Relaxed point defects in PSr3Br3 (I4132)

Each is one defect in a periodic cell, named by the atoms that it adds and removes. Nearby atoms may have rearranged, and its site needn't be the most stable one. Unless it was free, the lattice is the bulk crystal's, which may come from another functional.

Rb in place of one Sr atom (Br24P8RbSr23, charge +1), relaxed in r2SCAN+rVV10:
56
Lattice="0 0 -12.3787 0 12.3787 0 12.3787 0 0" pbc="T T T"
Sr 1.543 10.417 -11.252
Br 10.778 10.683 -11.098
Br 1.549 7.442 -10.952
Br 4.69 10.57 -10.985
Sr 7.844 4.536 -10.877
Br 7.679 7.643 -10.87
Sr 4.638 1.3 -10.767
Br 7.77 1.413 -10.762
P 10.896 4.496 -10.767
Sr 10.763 7.53 -10.797
Br 4.612 4.434 -10.701
Sr 10.901 1.5 -10.636
Sr 1.474 4.38 -10.579
P 1.569 0.781 -10.217
P 1.52 11.453 -8.508
Sr 10.832 10.901 -7.989
Br 4.57 7.919 -7.861
Sr 1.41 8.18 -7.945
Br 7.698 10.907 -7.874
Sr 10.82 4.841 -7.779
P 10.83 7.903 -7.823
Sr 4.57 11.032 -7.789
Br 4.914 1.67 -7.65
Br 7.718 4.717 -7.717
Br 1.574 5.199 -7.67
Sr 7.797 7.807 -7.701
Br 10.545 1.638 -7.622
Rb 1.539 2.074 -7.215
Br 1.514 8.033 -4.874
Br 10.861 10.965 -4.855
Sr 1.62 11.09 -4.91
Sr 10.719 7.847 -4.798
Sr 7.628 10.79 -4.751
P 4.576 10.901 -4.793
P 7.713 7.78 -4.693
Sr 4.701 7.87 -4.748
Br 7.754 1.571 -4.573
Br 4.595 4.666 -4.571
Br 10.879 4.718 -4.625
Sr 4.652 1.511 -4.451
Sr 7.737 4.758 -4.53
Br 1.52 1.62 -4.09
Br 1.542 10.719 -1.848
Sr 4.707 10.871 -1.758
Sr 7.736 7.607 -1.68
Br 4.597 7.701 -1.62
Br 10.875 7.667 -1.587
Br 7.792 10.797 -1.643
Sr 7.674 1.587 -1.484
P 7.759 4.594 -1.507
Br 10.901 1.425 -1.37
P 4.642 1.465 -1.387
Sr 4.752 4.49 -1.442
Sr 10.771 4.538 -1.42
Br 1.579 4.418 -1.257
Sr 1.683 1.348 -1.11

Rb in place of one Sr atom (Br24P8RbSr23, charge +3), relaxed in r2SCAN+rVV10:
56
Lattice="0 0 -12.3787 0 12.3787 0 12.3787 0 0" pbc="T T T"
P 2.229 1.457 -11.629
Sr 1.623 4.516 -11.127
Sr 10.994 1.809 -10.993
Br 1.823 7.653 -10.994
Sr 7.943 4.82 -10.885
P 11.009 4.769 -10.877
Sr 1.537 10.769 -10.912
Br 10.85 11.084 -10.914
Sr 11.101 7.803 -10.818
Br 7.937 1.644 -10.741
Br 4.774 4.674 -10.67
Br 7.999 7.918 -10.741
Br 4.601 10.769 -10.596
Sr 4.925 1.551 -10.477
Rb 1.546 1.137 -8.166
Br 1.735 4.378 -8.001
Br 10.705 1.814 -7.934
Sr 11.105 4.847 -7.881
Sr 1.965 7.333 -7.832
P 11.528 8.365 -7.777
P 0.842 10.04 -7.847
Sr 10.527 11.2 -7.754
Br 8.024 4.861 -7.729
Br 4.948 7.668 -7.677
Br 7.518 10.933 -7.652
Sr 8.015 7.905 -7.586
Br 4.765 1.366 -7.486
Sr 4.461 10.685 -7.493
Br 1.342 1.299 -4.923
Sr 1.454 10.55 -4.783
Br 10.857 4.779 -4.725
Br 1.642 7.473 -4.7
Sr 10.824 7.897 -4.687
P 7.815 7.802 -4.621
Br 10.683 11.014 -4.63
Sr 4.352 1.418 -4.458
Br 4.602 4.574 -4.528
Sr 7.729 4.768 -4.53
Sr 4.775 7.775 -4.519
P 4.448 10.801 -4.532
Sr 7.515 10.79 -4.478
Br 7.435 1.567 -4.435
Sr 1.113 1.472 -1.966
Br 1.429 4.605 -1.826
Br 10.508 1.624 -1.632
Sr 7.726 7.716 -1.579
Br 10.838 7.878 -1.559
Br 1.249 10.688 -1.648
P 7.634 4.675 -1.495
Sr 10.676 4.782 -1.523
Sr 4.353 10.86 -1.499
Sr 7.442 1.712 -1.392
Sr 4.624 4.609 -1.409
Br 4.612 7.738 -1.424
Br 7.453 10.936 -1.38
P 3.926 1.52 -0.931

Rb in place of one Sr atom (Br24P8RbSr23, charge +2, atomic moments summing to 0.4 μB), relaxed in r2SCAN+rVV10:
56
Lattice="0 0 -12.3787 0 12.3787 0 12.3787 0 0" pbc="T T T"
Sr 1.536 10.368 -11.303
Br 10.807 10.707 -11.079
Br 4.649 10.592 -10.956
Sr 7.842 4.551 -10.887
Br 1.541 7.45 -10.933
Br 7.668 7.649 -10.868
Sr 4.711 1.315 -10.781
Br 7.782 1.413 -10.769
P 10.908 4.492 -10.77
Sr 10.738 7.532 -10.805
Br 4.607 4.415 -10.696
Sr 10.85 1.529 -10.648
Sr 1.479 4.449 -10.603
P 1.568 0.715 -10.138
P 1.523 11.537 -8.581
Sr 10.757 10.881 -7.979
Br 4.545 7.941 -7.859
Sr 1.396 8.114 -7.913
Br 7.688 10.898 -7.869
Sr 10.81 4.834 -7.778
P 10.829 7.912 -7.83
Sr 4.622 11.024 -7.753
Br 4.895 1.651 -7.671
Br 7.72 4.703 -7.727
Br 1.571 5.185 -7.677
Sr 7.78 7.783 -7.699
Br 10.58 1.613 -7.642
Rb 1.55 2.109 -7.185
Br 1.505 8.026 -4.86
Br 10.868 10.967 -4.879
Sr 10.709 7.841 -4.789
P 4.566 10.901 -4.791
Sr 1.617 11.069 -4.841
P 7.705 7.778 -4.697
Sr 4.695 7.855 -4.737
Sr 7.631 10.781 -4.731
Br 7.753 1.562 -4.585
Br 4.597 4.657 -4.57
Br 10.874 4.717 -4.635
Sr 4.663 1.514 -4.451
Sr 7.736 4.753 -4.536
Br 1.523 1.617 -4.108
Br 1.548 10.741 -1.842
Sr 7.736 7.604 -1.683
Sr 4.731 10.864 -1.749
Br 4.598 7.707 -1.61
Br 10.873 7.675 -1.582
Br 7.802 10.798 -1.633
Sr 7.69 1.59 -1.505
P 7.766 4.59 -1.51
Br 10.925 1.423 -1.353
P 4.64 1.46 -1.372
Sr 4.763 4.5 -1.445
Sr 10.775 4.547 -1.438
Br 1.588 4.435 -1.269
Sr 1.694 1.383 -1.178

Rb in place of one Sr atom (Br48P16RbSr47, charge -1), relaxed in r2SCAN+rVV10:
112
Lattice="-12.3787 -12.3787 0 -12.3787 0 -12.3787 0 -12.3787 -12.3787" pbc="T T T"
P -23.204 -23.164 -23.32
Br -20.093 -20.06 -23.177
Br -17.039 -16.983 -23.205
Br -13.948 -13.906 -23.218
Br -19.827 -23.231 -20.085
Br -17.044 -20.102 -20.106
Br -23.174 -19.839 -20.135
Br -20.122 -16.991 -20.118
P -13.95 -16.996 -20.104
Sr -13.806 -13.952 -20.093
P -10.836 -14.034 -20.07
Br -17.044 -13.895 -20.11
Br -14.21 -10.8 -20.135
Sr -16.935 -16.991 -20.014
Rb -10.83 -10.716 -20.001
Sr -14.025 -16.997 -17.111
Sr -10.753 -13.926 -17.095
Br -17.004 -23.2 -17.004
Br -20.144 -20.101 -17.017
Br -13.914 -20.114 -17.015
Br -10.843 -17.057 -16.958
Br -23.222 -17.002 -16.985
P -17.033 -17.01 -17.009
Sr -20.033 -16.911 -17.007
Sr -17.119 -14.009 -17.003
P -20.122 -13.91 -16.992
Br -13.947 -13.892 -16.966
P -7.741 -13.928 -16.978
Br -16.997 -10.822 -17.009
Br -13.897 -7.732 -17.007
Sr -17.027 -20.015 -16.918
Sr -7.764 -10.926 -16.918
Br -10.866 -10.851 -16.746
Br -13.938 -23.204 -13.95
Br -10.818 -20.053 -13.962
Sr -17.022 -17.106 -14.012
Sr -20.125 -13.815 -13.981
Sr -7.739 -13.822 -13.988
P -17.015 -20.102 -13.916
Br -20.134 -17.015 -13.894
Br -13.913 -16.978 -13.92
Br -7.749 -17.014 -13.884
Br -23.228 -13.941 -13.911
Br -17.003 -13.921 -13.889
Br -10.844 -13.945 -13.861
Br -4.623 -13.924 -13.889
P -20.091 -10.819 -13.902
Br -13.918 -10.833 -13.897
P -7.721 -10.821 -13.887
Sr -17.106 -10.729 -13.897
Sr -4.729 -10.731 -13.906
Sr -7.634 -7.828 -13.907
P -17.008 -7.725 -13.916
Br -10.819 -7.7 -13.908
Br -13.906 -4.609 -13.921
Sr -14.005 -20.098 -13.825
Sr -14.007 -7.722 -13.816
Sr -10.719 -10.827 -13.734
Br -10.817 -16.956 -10.852
Sr -20.234 -10.809 -10.858
Sr -7.812 -10.806 -10.893
Sr -16.921 -7.719 -10.914
Sr -4.529 -7.722 -10.911
Sr -10.908 -20.189 -10.831
P -13.919 -20.072 -10.834
Br -17.039 -16.984 -10.829
Br -20.093 -13.935 -10.812
Br -13.944 -13.884 -10.826
Br -7.719 -13.921 -10.79
Br -16.996 -10.826 -10.801
P -10.821 -10.794 -10.759
Br -4.644 -10.828 -10.81
Sr -13.824 -10.7 -10.797
Sr -1.415 -10.714 -10.807
Sr -10.917 -7.793 -10.802
P -13.918 -7.707 -10.815
Br -7.725 -7.692 -10.794
Br -10.812 -4.626 -10.848
Sr -13.923 -17.082 -10.727
Sr -10.831 -13.79 -10.697
Sr -13.916 -4.696 -10.721
Sr -10.831 -1.38 -10.665
Sr -10.831 -10.878 -7.784
Sr -13.938 -7.601 -7.817
Sr -1.519 -7.633 -7.832
P -13.941 -16.98 -7.727
Sr -10.943 -16.827 -7.733
Sr -13.849 -13.987 -7.711
Br -17.018 -13.904 -7.732
P -10.841 -13.853 -7.7
Br -13.953 -10.794 -7.687
Br -7.709 -10.781 -7.7
Br -10.821 -7.729 -7.687
Br -4.657 -7.719 -7.727
Br -7.723 -4.665 -7.732
Sr -10.928 -4.565 -7.718
Sr -7.838 -13.891 -7.606
Sr -4.554 -4.621 -7.637
Sr -7.868 -1.523 -7.62
Sr -10.745 -13.896 -4.699
Sr -1.649 -4.622 -4.734
Br -13.938 -13.887 -4.598
Br -10.842 -10.782 -4.635
Br -7.748 -7.731 -4.641
P -4.647 -4.631 -4.629
Sr -7.656 -4.54 -4.625
Sr -4.753 -1.626 -4.627
Sr -7.724 -10.911 -4.508
Sr -4.634 -7.633 -4.542
Sr -4.64 -4.728 -1.633
Sr -10.733 -10.812 -1.472
Sr -7.636 -7.827 -1.524

Rb in place of one Sr atom (Br48P16RbSr47, atomic moments summing to 0.4 μB), relaxed in r2SCAN+rVV10:
112
Lattice="-12.3787 -12.3787 0 -12.3787 0 -12.3787 0 -12.3787 -12.3787" pbc="T T T"
P -23.17 -23.237 -23.257
Br -17.04 -16.981 -23.195
Br -13.942 -13.896 -23.245
Br -20.098 -20.099 -23.149
Br -19.85 -23.221 -20.073
Br -17.034 -20.087 -20.099
Br -23.171 -19.825 -20.121
Br -20.125 -16.976 -20.115
P -13.927 -16.953 -20.107
P -10.868 -13.972 -20.142
Br -17.052 -13.881 -20.113
Sr -13.878 -13.928 -20.125
Br -14.185 -10.79 -20.126
Sr -16.946 -16.983 -20.008
Rb -10.829 -10.667 -19.952
Sr -14.034 -16.974 -17.102
Sr -10.76 -13.888 -17.06
Br -17.008 -23.195 -16.993
Br -20.146 -20.097 -17.003
Br -13.908 -20.09 -17.006
Br -23.227 -16.991 -16.98
P -17.031 -17 -17.007
Br -10.848 -17 -17.002
Sr -20.04 -16.908 -17.005
Sr -17.127 -13.999 -16.997
P -20.127 -13.898 -16.98
Br -13.943 -13.866 -17.003
P -7.764 -13.912 -16.989
Br -17.007 -10.816 -16.992
Br -13.896 -7.721 -17.002
Sr -17.03 -20.01 -16.911
Sr -7.758 -10.905 -16.886
Br -10.869 -10.835 -16.732
Sr -17.023 -17.101 -14.004
Sr -20.112 -13.829 -13.983
Sr -7.739 -13.819 -13.976
Br -13.914 -23.205 -13.913
P -17.007 -20.099 -13.907
Br -10.815 -20.098 -13.906
Br -20.136 -17.009 -13.888
Br -13.908 -16.976 -13.918
Br -7.754 -17.013 -13.881
Br -23.233 -13.939 -13.918
Br -17.002 -13.913 -13.885
Br -10.848 -13.939 -13.865
Br -4.628 -13.918 -13.886
P -20.114 -10.823 -13.858
Br -13.916 -10.832 -13.881
P -7.718 -10.821 -13.868
Sr -17.095 -10.725 -13.888
Sr -4.727 -10.728 -13.895
Sr -7.632 -7.822 -13.889
P -17.01 -7.724 -13.906
Br -10.815 -7.697 -13.896
Br -13.905 -4.604 -13.914
Sr -14.008 -20.091 -13.815
Sr -14.001 -7.722 -13.813
Sr -10.717 -10.818 -13.717
Sr -7.802 -10.804 -10.869
Sr -16.913 -7.715 -10.904
Sr -4.529 -7.714 -10.902
Sr -10.901 -20.154 -10.794
P -13.897 -20.085 -10.817
Br -17.036 -16.982 -10.822
Br -10.814 -16.96 -10.845
Br -20.096 -13.961 -10.801
Br -13.942 -13.879 -10.824
Br -7.721 -13.92 -10.783
Sr -20.16 -10.842 -10.832
Br -16.987 -10.832 -10.786
Br -4.629 -10.826 -10.792
Sr -13.817 -10.696 -10.781
Sr -1.453 -10.706 -10.791
Sr -10.906 -7.801 -10.796
P -13.913 -7.696 -10.802
Br -7.718 -7.689 -10.776
Br -10.808 -4.635 -10.844
Sr -10.83 -1.479 -10.761
Sr -13.923 -17.071 -10.724
Sr -10.831 -13.785 -10.69
P -10.814 -10.79 -10.745
Sr -13.928 -4.699 -10.734
Sr -10.831 -10.862 -7.767
Sr -13.933 -7.592 -7.806
Sr -1.525 -7.602 -7.81
P -13.945 -16.963 -7.725
Sr -10.945 -16.811 -7.723
Sr -13.859 -13.964 -7.709
Br -17.033 -13.888 -7.729
P -10.847 -13.839 -7.695
Br -13.949 -10.771 -7.67
Br -7.712 -10.764 -7.676
Br -10.815 -7.693 -7.675
Br -4.654 -7.71 -7.721
Sr -10.925 -4.562 -7.733
Br -7.748 -4.629 -7.731
Sr -7.844 -13.876 -7.601
Sr -4.556 -4.611 -7.633
Sr -7.83 -1.507 -7.61
Sr -10.755 -13.891 -4.706
Sr -1.651 -4.606 -4.727
Br -13.944 -13.871 -4.594
Br -10.848 -10.771 -4.598
Br -7.755 -7.722 -4.615
P -4.655 -4.623 -4.626
Sr -7.655 -4.532 -4.617
Sr -4.754 -1.619 -4.618
Sr -7.729 -10.902 -4.497
Sr -4.633 -7.627 -4.536
Sr -4.639 -4.721 -1.628
Sr -10.737 -10.828 -1.468
Sr -7.628 -7.818 -1.5
